Relaxed structures from a DFT study of an N vacancy near the interface of Al2O3 on GaN(0001)

They can include metastable forms and reference structures, such as a clean host or a free molecule. Learned potentials proposed many of the starting structures, and made any amorphous part.

A periodic cell (Al52Ga75H4N74O79, charge +2, net moment 1 μB), relaxed in r2SCAN:
284
Lattice="11.4785 0 0 -0.4415 11.47 0 -0.3313 -0.3754 23.6772" pbc="T T T"
N 0.788 10.079 0.023
N 8.767 2.486 0.114
N 2.537 4.006 0.099
O 7.864 5.46 0.125
N 4.779 6.258 0.139
N 6.989 8.53 0.134
N 6.556 0.182 0.212
N 0.343 1.695 0.187
N 10.991 4.808 0.175
N 1.707 7.065 0.25
N 3.923 9.381 0.181
N 10.043 7.824 0.27
N 9.164 10.894 0.257
Ga 5.14 1.456 0.681
Ga 2.161 2.191 0.729
Ga 7.342 3.663 0.713
Ga 8.325 0.73 0.847
Ga 10.513 3.017 0.808
Ga 4.31 4.474 0.765
Ga 6.52 6.796 0.805
Ga 3.493 7.594 0.815
Ga 0.352 8.358 0.831
Ga 5.688 9.827 0.824
Ga 2.539 10.619 0.751
Ga 10.973 11.337 0.793
Ga 1.269 5.258 0.853
Ga 9.661 6.032 0.854
Ga 8.7 9.09 0.882
N 5.192 1.444 2.65
N 2.12 2.204 2.681
N 10.514 2.977 2.735
N 7.4 3.729 2.665
N 4.319 4.492 2.707
N 6.542 6.782 2.727
N 3.453 7.564 2.743
N 2.546 10.62 2.704
N 10.961 11.377 2.729
N 8.298 0.698 2.763
N 1.245 5.269 2.771
N 9.614 6.015 2.762
N 0.359 8.328 2.76
N 8.734 9.094 2.796
N 5.664 9.855 2.75
Ga 5.64 3.212 3.349
Ga 6.519 0.186 3.369
Ga 3.437 0.932 3.353
Ga 0.364 1.692 3.377
Ga 8.739 2.481 3.386
Ga 2.561 3.973 3.384
Ga 10.958 4.749 3.415
Ga 7.845 5.496 3.38
Ga 4.765 6.274 3.374
Ga 1.686 7.055 3.41
Ga 10.068 7.815 3.409
Ga 6.971 8.577 3.415
Ga 3.881 9.361 3.376
Ga 0.8 10.113 3.407
Ga 9.189 10.889 3.404
N 6.524 0.182 5.309
N 3.431 0.935 5.3
N 0.353 1.692 5.322
N 8.744 2.471 5.326
N 5.649 3.222 5.292
N 2.549 3.982 5.327
N 10.949 4.75 5.35
N 7.853 5.513 5.312
N 4.765 6.289 5.311
N 1.672 7.046 5.344
N 10.068 7.807 5.342
N 6.972 8.586 5.344
N 3.874 9.357 5.317
N 0.788 10.105 5.342
N 9.189 10.882 5.341
Ga 4.322 4.498 5.94
Ga -0.083 -0.086 6.001
Ga 8.292 0.68 5.97
Ga 5.191 1.444 5.957
Ga 2.111 2.198 5.985
Ga 10.514 2.961 5.991
Ga 7.41 3.734 5.965
Ga 1.234 5.263 5.999
Ga 9.616 6.024 5.978
Ga 6.535 6.795 5.959
Ga 3.439 7.57 5.961
Ga 0.351 8.323 5.998
Ga 8.751 9.094 5.983
Ga 5.639 9.871 5.965
Ga 2.55 10.627 5.979
N -0.072 -0.097 7.948
N 8.293 0.669 7.915
N 5.177 1.45 7.896
N 2.099 2.198 7.938
N 10.52 2.951 7.943
N 7.415 3.737 7.904
N 4.317 4.51 7.874
N 9.609 6.021 7.918
N 6.543 6.813 7.894
N 3.429 7.574 7.901
N 0.35 8.313 7.942
N 8.767 9.091 7.923
N 5.634 9.883 7.906
N 2.536 10.628 7.922
N 1.221 5.26 7.961
Ga 8.738 2.45 8.546
Ga 5.636 3.232 8.512
Ga 2.573 3.977 8.547
Ga 4.769 6.301 8.492
Ga 6.979 8.616 8.516
Ga 3.865 9.363 8.545
Ga 6.512 0.204 8.563
Ga 3.426 0.929 8.587
Ga 0.351 1.667 8.631
Ga 10.908 4.748 8.581
Ga 7.844 5.527 8.559
Ga 1.68 7.056 8.58
Ga 10.068 7.789 8.586
Ga 0.793 10.084 8.616
Ga 9.195 10.881 8.579
N 5.63 3.255 10.436
N 4.776 6.322 10.411
N 6.988 8.664 10.444
N 6.483 0.252 10.51
N 3.398 0.926 10.541
N 8.738 2.453 10.481
N 2.598 3.976 10.506
N 7.814 5.534 10.515
N 10.07 7.757 10.537
N 3.851 9.376 10.484
N 9.215 10.89 10.522
N 0.344 1.636 10.624
N 10.877 4.745 10.554
N 1.696 7.031 10.56
N 0.802 10.023 10.578
Ga 7.392 3.722 11.045
Ga 1.225 5.218 11.002
Ga 10.474 2.93 11.133
Ga 4.373 4.56 11.067
Ga 6.507 6.867 11.059
Ga 3.486 7.587 11.088
Ga 8.772 9.113 11.081
Ga 5.633 9.921 11.053
Ga 8.278 0.669 11.178
Ga 5.14 1.525 11.176
Ga 2.12 2.214 11.196
Ga 0.34 8.242 11.246
Ga 2.537 10.614 11.208
Ga 9.536 6.022 11.258
Ga -0.513 11.273 11.291
H 8.316 0.615 12.712
O 1.109 5.038 12.84
O 6.566 7.374 12.828
O 7.317 3.381 12.874
O 4.766 4.79 12.911
O 3.857 7.501 12.897
O 9.062 8.969 12.913
O 5.337 9.978 12.871
O 4.762 1.965 12.95
O 1.821 2.455 13.039
O 10.395 3.018 13.076
O 9.026 6.139 13.119
O -0.253 10.709 13.09
O 2.556 10.85 13.101
O 0.224 7.869 13.162
Al 8.124 7.677 13.635
Al 5.603 3.332 13.725
Al 0.512 3.594 13.773
Al 5.282 8.365 13.793
Al 8.734 2.912 13.868
Al 4.007 6.059 13.923
Al 0.842 6.394 13.928
Al 4.174 10.866 13.918
Al 10.56 9.207 14.046
Al 1.12 11.151 14.296
Al 2.848 2.408 14.497
O 8.638 1.345 14.743
O -0.294 5.273 14.837
O 2.412 6.202 14.788
O 6.953 8.614 14.844
Al 9.345 5.747 14.875
O 5.522 0.465 14.987
O 4.097 3.622 14.986
O 4.244 9.409 14.971
O 0.377 0.799 15.146
O 5.071 6.843 15.068
O 9.654 7.632 15.085
O 3.014 0.777 15.248
O 6.636 2.994 15.22
O 8.992 4.023 15.182
O 0.707 9.652 15.246
O 9.428 10.236 15.211
Al 10.109 0.492 15.352
O 1.34 3.158 15.361
Al 7.007 1.188 15.564
O 7.541 5.952 15.64
Al 7.936 9.646 15.923
Al 6.492 7.316 16.108
Al 7.478 4.233 16.257
Al 4.495 0.836 16.463
Al 2.412 6.486 16.534
O 7.242 11.102 16.545
Al 0.558 1.973 16.572
Al -0.181 5.059 16.632
Al 4.338 3.976 16.697
Al 4.057 9.15 16.655
O 10.287 1.406 16.852
O 2.567 8.216 16.866
Al 0.971 9.13 16.896
O 9.729 5.869 16.987
O 0.763 6.432 17.004
Al 9.615 7.646 16.953
O 7.967 8.287 17.077
O 6.127 1.444 17.186
O 3.825 2.384 17.281
O 5.918 4.539 17.318
O 3.267 5.227 17.45
O 5.322 8.05 17.351
O 3.964 10.759 17.448
O -0.082 3.527 17.506
O 10.771 8.89 17.457
O 8.494 3.861 17.781
Al 9.559 2.49 18.012
Al 7.133 0.375 18.053
O 1.454 1.348 18.071
O 1.561 9.864 18.484
Al 2.946 2.178 18.745
Al 9.078 5.419 18.687
O 8.445 1.241 18.765
Al 5.922 4.651 19.088
O 9.678 7.261 19.087
Al 5.08 7.688 19.066
Al 10.214 9.26 19.143
Al 1.468 -0.071 19.234
O 2.104 3.655 19.303
Al 4.054 10.68 19.328
O 5.882 10.837 19.269
O -0.682 11.004 19.327
Al 0.26 3.509 19.404
O 10.721 5.006 19.434
Al 2.955 5.291 19.368
O 3.762 8.834 19.429
O 8.634 10.151 19.355
O 10.546 2.203 19.52
O 4.693 6.014 19.486
O 1.724 6.637 19.508
O 3.312 0.617 19.579
Al 9.809 0.507 19.655
O 7.507 5.201 19.705
Al 1.964 8.447 19.653
Al -0.158 6.691 19.808
O 4.955 3.409 19.855
O 6.529 8.07 19.926
Al 7.073 9.694 19.867
O 0.136 8.519 20.078
O 1.539 -0.276 21.15
O 0.588 3.655 21.316
O 3.098 5.091 21.304
O 3.968 10.683 21.311
O 9.207 0.67 21.395
O 6.95 3.064 21.517
Al 7.656 4.934 21.512
O 2.056 8.68 21.471
O 3.415 2.268 21.59
Al 5.161 2.971 21.592
O 9.185 3.946 21.6
O 10.878 6.369 21.578
O 7.222 9.723 21.639
Al 3.12 0.46 21.687
O 4.827 7.7 21.733
O 9.988 9.245 21.706
O 8.022 6.772 21.77
Al 0.463 9.571 21.755
Al 8.499 2.289 21.929
Al 2.263 3.629 21.901
Al 4.476 5.971 21.945
Al 6.658 7.998 21.863
Al 10.754 4.613 21.992
Al 3.673 9.059 22.005
Al 9.619 7.495 22.113
Al 8.737 10.48 22.117
H 0.005 1.305 22.843
H 6.252 -0.276 22.871
H 1.359 6.712 22.907
N 5.263 2.868 23.623
N 3.08 0.506 23.656

A periodic cell (Al52Ga75H4N74O79, charge +3), relaxed in HSE06:
284
Lattice="11.4785 0 0 -0.4415 11.47 0 -0.3313 -0.3754 23.6772" pbc="T T T"
N 2.531 4.002 0.042
N 0.783 10.115 0.028
N 8.726 2.473 0.112
N 10.932 4.785 0.078
N 6.528 0.208 0.218
N 0.307 1.709 0.185
N 4.708 6.274 0.189
N 1.636 7.07 0.237
N 6.954 8.576 0.168
N 3.888 9.373 0.17
N 10.032 7.865 0.299
N 9.149 10.887 0.264
Ga 5.089 1.457 0.684
Ga 2.135 2.202 0.695
Ga 2.528 10.644 0.74
Ga 10.47 3.015 0.794
Ga 7.226 3.37 0.824
Ga 4.278 4.468 0.781
Ga 1.264 5.224 0.775
Ga 3.394 7.613 0.821
Ga 0.36 8.427 0.842
Ga 5.62 9.902 0.828
Ga 10.956 11.358 0.798
Ga 8.307 0.687 0.859
Ga 8.676 9.113 0.921
Ga 10 6.133 0.974
Ga 6.215 7.065 0.966
N 5.171 1.456 2.661
N 2.098 2.213 2.662
N 10.487 2.986 2.726
N 7.38 3.741 2.678
N 4.285 4.503 2.724
N 1.205 5.272 2.717
N 3.417 7.574 2.749
N 2.528 10.632 2.698
N 10.939 11.385 2.733
N 8.274 0.707 2.772
N 9.611 6.032 2.784
N 6.502 6.81 2.781
N 0.334 8.343 2.763
N 8.708 9.109 2.823
N 5.634 9.869 2.754
Ga 6.491 0.201 3.392
Ga 3.41 0.943 3.357
Ga 0.35 1.699 3.374
Ga 8.737 2.477 3.414
Ga 5.588 3.221 3.38
Ga 2.521 3.978 3.379
Ga 10.956 4.73 3.445
Ga 7.827 5.513 3.38
Ga 4.7 6.271 3.42
Ga 1.65 7.053 3.41
Ga 3.849 9.373 3.392
Ga 0.787 10.131 3.418
Ga 9.176 10.907 3.428
Ga 10.052 7.858 3.455
Ga 6.95 8.627 3.468
N 6.506 0.19 5.32
N 3.412 0.944 5.3
N 0.334 1.699 5.315
N 8.727 2.478 5.336
N 5.631 3.232 5.304
N 2.524 3.991 5.319
N 7.836 5.525 5.301
N 4.742 6.297 5.333
N 1.649 7.048 5.34
N 3.855 9.364 5.325
N 0.771 10.112 5.344
N 10.932 4.755 5.358
N 10.049 7.819 5.365
N 6.954 8.601 5.373
N 9.171 10.892 5.354
Ga 11.381 -0.078 6.013
Ga 8.273 0.685 5.993
Ga 5.171 1.449 5.971
Ga 2.091 2.205 5.99
Ga 10.501 2.963 6.007
Ga 7.394 3.745 5.978
Ga 4.296 4.503 5.957
Ga 1.218 5.27 6.016
Ga 9.599 6.031 5.995
Ga 6.517 6.804 5.978
Ga 3.413 7.581 5.979
Ga 0.34 8.331 6.015
Ga 8.734 9.109 6.017
Ga 5.615 9.883 5.993
Ga 2.53 10.636 5.99
N 8.281 0.674 7.927
N 5.165 1.453 7.9
N 2.086 2.201 7.934
N 10.509 2.956 7.943
N 7.402 3.746 7.908
N 4.305 4.514 7.879
N 9.595 6.024 7.924
N 6.533 6.819 7.902
N 3.417 7.579 7.908
N 0.339 8.316 7.95
N 8.754 9.099 7.943
N 5.622 9.89 7.921
N 2.521 10.629 7.924
N -0.087 -0.095 7.951
N 1.208 5.265 7.964
Ga 5.623 3.234 8.522
Ga 2.562 3.98 8.55
Ga 4.759 6.305 8.504
Ga 6.966 8.623 8.54
Ga 6.5 0.211 8.582
Ga 3.412 0.93 8.588
Ga 0.336 1.668 8.635
Ga 8.729 2.458 8.554
Ga 10.896 4.752 8.592
Ga 7.831 5.533 8.577
Ga 1.67 7.06 8.594
Ga 10.056 7.793 8.601
Ga 3.852 9.37 8.557
Ga 0.779 10.088 8.63
Ga 9.186 10.888 8.604
N 5.621 3.248 10.442
N 4.777 6.323 10.417
N 6.476 0.261 10.524
N 3.389 0.918 10.532
N 8.738 2.462 10.477
N 2.598 3.976 10.496
N 7.805 5.535 10.527
N 10.061 7.758 10.542
N 6.98 8.672 10.463
N 3.847 9.379 10.485
N 9.209 10.893 10.543
N 0.331 1.632 10.612
N 10.873 4.748 10.554
N 1.697 7.03 10.563
N 0.791 10.02 10.584
Ga 7.386 3.719 11.049
Ga 1.223 5.215 11
Ga 10.474 2.931 11.142
Ga 4.371 4.559 11.069
Ga 6.504 6.873 11.083
Ga 3.489 7.593 11.091
Ga 8.768 9.115 11.104
Ga 5.623 9.931 11.074
Ga 8.275 0.685 11.185
Ga 5.119 1.522 11.179
Ga 2.108 2.208 11.164
Ga 2.528 10.607 11.214
Ga 9.532 6.024 11.267
Ga 0.333 8.235 11.252
Ga -0.515 11.272 11.315
H 8.33 0.668 12.726
O 1.128 5.012 12.827
O 6.588 7.39 12.847
O 7.314 3.332 12.861
O 4.808 4.785 12.905
O 3.908 7.522 12.887
O 9.083 8.97 12.93
O 5.328 10.016 12.884
O 4.702 1.958 12.963
O 1.83 2.415 12.994
O 10.418 2.994 13.077
O 9.042 6.144 13.123
O 0.234 7.838 13.147
O -0.242 10.709 13.116
O 2.552 10.811 13.092
Al 5.615 3.301 13.726
Al 8.15 7.677 13.658
Al 0.558 3.557 13.761
Al 5.308 8.411 13.802
Al 8.743 2.882 13.865
Al 4.08 6.08 13.893
Al 0.881 6.376 13.909
Al 4.151 10.908 13.954
Al 10.585 9.194 14.068
Al 1.146 11.079 14.328
Al 2.934 2.328 14.389
O 2.475 6.183 14.729
O 8.7 1.331 14.774
O -0.244 5.253 14.82
Al 9.388 5.738 14.872
O 6.98 8.627 14.854
O 5.575 0.47 14.998
O 4.129 3.566 14.95
O 4.273 9.433 14.98
O 8.973 4.042 15.13
O 5.088 6.864 15.088
O 9.646 7.626 15.093
O 0.488 0.733 15.248
O 3.115 0.701 15.185
O 6.676 2.958 15.194
O 0.721 9.544 15.23
O 9.474 10.257 15.238
O 1.426 3.108 15.302
Al 10.204 0.513 15.382
Al 7.057 1.171 15.577
O 7.573 5.97 15.701
Al 7.979 9.655 15.918
Al 6.518 7.338 16.119
Al 7.469 4.227 16.208
Al 4.536 0.841 16.475
Al 2.518 6.527 16.453
Al 0.692 2.03 16.612
Al -0.041 5.163 16.597
O 7.262 11.089 16.553
Al 4.274 3.939 16.65
Al 4.124 9.187 16.663
O 10.385 1.558 16.809
O 0.804 6.685 16.783
O 2.688 8.215 16.881
Al 0.975 8.899 16.853
O 9.824 5.84 16.951
Al 9.598 7.622 16.97
O 7.979 8.311 17.093
O 6.166 1.445 17.202
O 5.867 4.509 17.23
O 3.816 2.355 17.271
O 3.187 5.194 17.411
O 5.37 8.079 17.375
O 10.754 8.868 17.444
O 0.179 3.687 17.514
O 4.013 10.767 17.484
O 8.512 3.824 17.716
Al 9.488 2.424 18.003
Al 7.123 0.329 18.058
O 1.533 1.45 18.177
O 1.536 9.8 18.462
Al 9.11 5.36 18.581
O 8.484 1.141 18.741
Al 3.212 2.278 18.913
Al 5.819 4.63 18.98
O 9.661 7.155 19.028
Al 5.08 7.681 19.064
Al 10.301 9.347 19.083
Al 1.546 -0.054 19.175
O 5.927 10.751 19.265
O -0.627 11.059 19.273
Al 0.312 3.461 19.351
O 2.152 3.669 19.45
Al 2.919 5.323 19.363
O 4.653 6.005 19.399
Al 4.104 10.643 19.362
O 10.516 2.231 19.468
O 7.46 5.237 19.483
O 1.629 6.622 19.456
O 3.755 8.799 19.49
O 8.716 10.112 19.451
O 3.393 0.587 19.609
O 10.649 4.918 19.552
Al 1.927 8.434 19.643
Al 9.861 0.515 19.682
O 4.828 3.316 19.665
Al -0.237 6.672 19.832
Al 7.131 9.642 19.868
O 6.515 8.041 19.979
O 0.079 8.507 20.091
O 1.576 -0.303 21.123
Al 7.585 5.142 21.216
O 0.511 3.594 21.325
O 3.085 5.139 21.313
O 3.981 10.625 21.339
O 9.307 0.651 21.423
O 6.703 2.071 21.352
Al 5.228 2.953 21.478
O 2.016 8.622 21.474
Al 3.16 0.452 21.643
O 3.441 2.281 21.559
O 8.852 3.926 21.613
O 10.769 6.335 21.583
O 5.907 4.794 21.687
Al 0.466 9.58 21.748
O 7.247 9.702 21.654
Al 2.239 3.632 21.791
Al 10.576 4.535 21.81
O 4.83 7.627 21.781
O 10.011 9.231 21.786
Al 8.307 2.135 21.891
O 7.969 6.773 21.857
Al 6.61 8.034 21.894
Al 4.506 5.888 21.992
Al 3.647 8.998 21.971
Al 9.598 7.51 22.143
Al 8.761 10.468 22.11
H -0.046 1.321 22.843
H 6.218 -0.199 22.875
H 1.308 6.737 22.896
N 3.061 0.519 23.638
N 5.23 2.874 23.672

A periodic cell (Al52Ga75H4N74O79, charge +2, net moment 1 μB), relaxed in HSE06:
284
Lattice="11.4785 0 0 -0.4415 11.47 0 -0.3313 -0.3754 23.6772" pbc="T T T"
N 0.784 10.103 0.036
N 8.72 2.493 0.113
N 2.519 4.013 0.066
N 10.916 4.799 0.105
N 6.533 0.188 0.226
N 0.316 1.707 0.191
N 4.746 6.271 0.193
N 1.665 7.07 0.246
N 6.964 8.55 0.167
N 3.898 9.371 0.179
N 10.029 7.846 0.299
N 9.147 10.899 0.276
Ga 5.13 1.477 0.684
Ga 2.144 2.203 0.704
Ga 2.537 10.64 0.743
Ga 10.469 3.018 0.79
Ga 7.285 3.585 0.783
Ga 4.287 4.474 0.775
Ga 1.231 5.245 0.795
Ga 3.446 7.598 0.828
Ga 0.352 8.391 0.843
Ga 5.644 9.859 0.833
Ga 10.96 11.354 0.802
Ga 8.296 0.721 0.858
Ga 9.751 6.073 0.92
Ga 6.409 6.888 0.908
Ga 8.68 9.109 0.911
N 5.178 1.456 2.664
N 2.104 2.213 2.669
N 10.493 2.986 2.726
N 7.386 3.742 2.7
N 4.293 4.502 2.724
N 1.213 5.273 2.733
N 2.535 10.632 2.703
N 10.946 11.386 2.738
N 8.281 0.708 2.775
N 9.612 6.031 2.799
N 6.512 6.807 2.792
N 3.425 7.573 2.757
N 0.342 8.343 2.768
N 8.715 9.106 2.819
N 5.642 9.867 2.761
Ga 6.499 0.2 3.384
Ga 3.421 0.944 3.353
Ga 0.352 1.703 3.371
Ga 8.735 2.483 3.405
Ga 5.606 3.221 3.369
Ga 2.532 3.982 3.375
Ga 10.953 4.742 3.429
Ga 7.832 5.513 3.396
Ga 4.722 6.277 3.405
Ga 1.659 7.054 3.408
Ga 10.058 7.844 3.437
Ga 3.859 9.37 3.387
Ga 0.792 10.128 3.413
Ga 9.178 10.903 3.418
Ga 6.954 8.611 3.452
N 6.513 0.19 5.32
N 3.418 0.944 5.301
N 0.341 1.7 5.317
N 8.735 2.478 5.337
N 5.636 3.232 5.305
N 2.531 3.991 5.321
N 7.843 5.525 5.322
N 4.749 6.297 5.331
N 1.656 7.049 5.344
N 3.861 9.364 5.326
N 0.778 10.113 5.346
N 10.939 4.755 5.356
N 10.057 7.819 5.36
N 6.961 8.6 5.369
N 9.179 10.891 5.351
Ga 4.303 4.504 5.949
Ga 11.387 -0.077 6.006
Ga 8.282 0.686 5.981
Ga 5.178 1.451 5.964
Ga 2.098 2.206 5.985
Ga 10.507 2.966 6
Ga 7.4 3.744 5.973
Ga 1.223 5.269 6.009
Ga 9.607 6.032 5.989
Ga 6.522 6.805 5.973
Ga 3.422 7.579 5.972
Ga 0.345 8.332 6.007
Ga 8.741 9.107 6.003
Ga 5.624 9.882 5.981
Ga 2.538 10.637 5.986
N 8.29 0.674 7.921
N 5.172 1.454 7.899
N 2.093 2.204 7.934
N 10.517 2.957 7.945
N 7.409 3.745 7.907
N 4.309 4.515 7.878
N 9.604 6.026 7.925
N 6.537 6.819 7.903
N 3.423 7.58 7.908
N 0.346 8.318 7.948
N 8.762 9.098 7.937
N 5.628 9.888 7.915
N 2.529 10.633 7.925
N -0.078 -0.091 7.951
N 1.215 5.266 7.965
Ga 8.735 2.458 8.546
Ga 5.63 3.237 8.513
Ga 4.764 6.305 8.5
Ga 6.974 8.622 8.528
Ga 6.509 0.208 8.568
Ga 3.418 0.934 8.588
Ga 0.347 1.671 8.635
Ga 2.568 3.98 8.55
Ga 10.903 4.753 8.588
Ga 7.839 5.533 8.568
Ga 1.675 7.062 8.587
Ga 10.064 7.795 8.595
Ga 3.859 9.37 8.551
Ga 0.787 10.09 8.623
Ga 9.193 10.888 8.592
N 5.628 3.256 10.432
N 4.781 6.323 10.416
N 6.489 0.253 10.509
N 3.395 0.927 10.535
N 8.742 2.463 10.473
N 2.6 3.977 10.502
N 7.812 5.537 10.521
N 10.07 7.76 10.541
N 6.989 8.67 10.454
N 3.852 9.38 10.485
N 9.217 10.894 10.534
N 0.343 1.637 10.621
N 10.878 4.749 10.554
N 1.7 7.033 10.561
N 0.801 10.024 10.582
Ga 7.391 3.723 11.045
Ga 1.227 5.219 10.999
Ga 10.476 2.932 11.136
Ga 4.376 4.559 11.07
Ga 6.511 6.873 11.072
Ga 3.491 7.592 11.088
Ga 8.774 9.116 11.094
Ga 5.633 9.926 11.063
Ga 8.282 0.683 11.173
Ga 5.143 1.52 11.162
Ga 2.12 2.214 11.194
Ga 2.537 10.616 11.21
Ga 9.535 6.026 11.264
Ga 0.34 8.24 11.251
Ga -0.509 11.275 11.303
H 8.335 0.67 12.714
O 1.124 5.028 12.828
O 6.588 7.389 12.836
O 4.781 1.919 12.938
O 7.315 3.356 12.86
O 4.779 4.774 12.914
O 3.894 7.51 12.887
O 9.082 8.971 12.922
O 5.34 9.996 12.877
O 1.825 2.445 13.033
O 10.403 2.999 13.069
O 9.039 6.146 13.121
O -0.241 10.714 13.102
O 2.561 10.836 13.095
O 0.238 7.856 13.157
Al 5.603 3.289 13.719
Al 8.148 7.679 13.651
Al 0.517 3.59 13.77
Al 5.303 8.387 13.8
Al 8.73 2.88 13.858
Al 4.05 6.073 13.906
Al 0.864 6.383 13.917
Al 4.172 10.891 13.931
Al 10.58 9.202 14.06
Al 1.14 11.125 14.309
Al 2.838 2.374 14.496
O 8.673 1.329 14.767
O -0.27 5.237 14.799
O 2.448 6.198 14.755
O 6.978 8.621 14.85
Al 9.361 5.737 14.88
O 5.539 0.458 15.01
O 4.103 3.567 14.962
O 4.259 9.419 14.971
O 8.972 4.025 15.134
O 5.09 6.862 15.067
O 9.662 7.627 15.089
O 3.049 0.74 15.225
O 0.441 0.773 15.2
O 6.654 2.954 15.195
O 0.727 9.614 15.236
O 9.462 10.245 15.225
Al 10.166 0.499 15.372
O 1.354 3.147 15.352
Al 7.03 1.163 15.579
O 7.552 5.951 15.667
Al 7.975 9.64 15.926
Al 6.516 7.326 16.111
Al 7.467 4.213 16.215
Al 4.507 0.832 16.484
Al 2.446 6.496 16.497
Al 0.638 1.982 16.633
Al -0.102 5.056 16.583
O 7.257 11.083 16.55
Al 4.293 3.941 16.667
Al 4.089 9.159 16.654
O 10.352 1.445 16.85
O 9.78 5.819 16.915
O 0.773 6.499 16.89
O 2.611 8.214 16.869
Al 0.994 9.082 16.883
Al 9.635 7.613 16.976
O 7.992 8.283 17.078
O 6.148 1.43 17.201
O 5.884 4.504 17.25
O 3.81 2.359 17.276
O 3.219 5.196 17.42
O 5.349 8.063 17.358
O 10.784 8.887 17.437
O 0.025 3.576 17.519
O 3.982 10.749 17.47
O 8.51 3.806 17.716
Al 9.534 2.433 18.014
Al 7.133 0.34 18.062
O 1.519 1.43 18.166
O 1.552 9.851 18.485
Al 9.105 5.356 18.567
O 8.48 1.162 18.752
Al 3.227 2.298 18.93
Al 5.825 4.634 19.007
O 9.688 7.178 18.979
Al 5.077 7.684 19.062
Al 10.287 9.327 19.093
Al 1.532 -0.027 19.22
O 5.913 10.762 19.254
O -0.636 11.042 19.306
Al 0.292 3.463 19.377
O 2.125 3.679 19.405
Al 2.928 5.318 19.373
O 4.658 6.009 19.403
O 8.697 10.109 19.413
Al 4.089 10.647 19.355
O 10.522 2.212 19.51
O 10.662 4.936 19.493
O 7.476 5.241 19.486
O 1.659 6.63 19.48
O 3.748 8.802 19.46
O 3.393 0.604 19.614
Al 9.846 0.505 19.688
O 4.805 3.321 19.664
Al 1.932 8.439 19.651
Al -0.216 6.664 19.803
Al 7.117 9.659 19.873
O 6.508 8.057 19.969
O 0.091 8.502 20.081
O 1.575 -0.283 21.143
Al 7.599 5.148 21.23
O 6.706 2.094 21.332
O 0.513 3.627 21.329
O 3.094 5.126 21.316
O 3.975 10.624 21.331
O 9.29 0.641 21.426
Al 5.228 2.966 21.505
O 2.021 8.643 21.474
O 3.426 2.294 21.563
O 8.871 3.928 21.598
O 5.903 4.803 21.641
O 10.763 6.33 21.557
Al 3.167 0.461 21.663
O 7.246 9.711 21.653
Al 2.234 3.644 21.837
O 7.983 6.799 21.811
O 4.827 7.634 21.769
O 10.012 9.238 21.772
Al 0.467 9.588 21.761
Al 8.306 2.142 21.896
Al 10.578 4.543 21.871
Al 6.614 8.038 21.9
Al 4.51 5.892 22.002
Al 3.651 9.004 21.991
Al 9.607 7.511 22.147
Al 8.758 10.47 22.13
H -0.035 1.314 22.849
H 6.226 -0.22 22.884
H 1.336 6.732 22.905
N 3.08 0.525 23.649
N 5.252 2.889 23.667
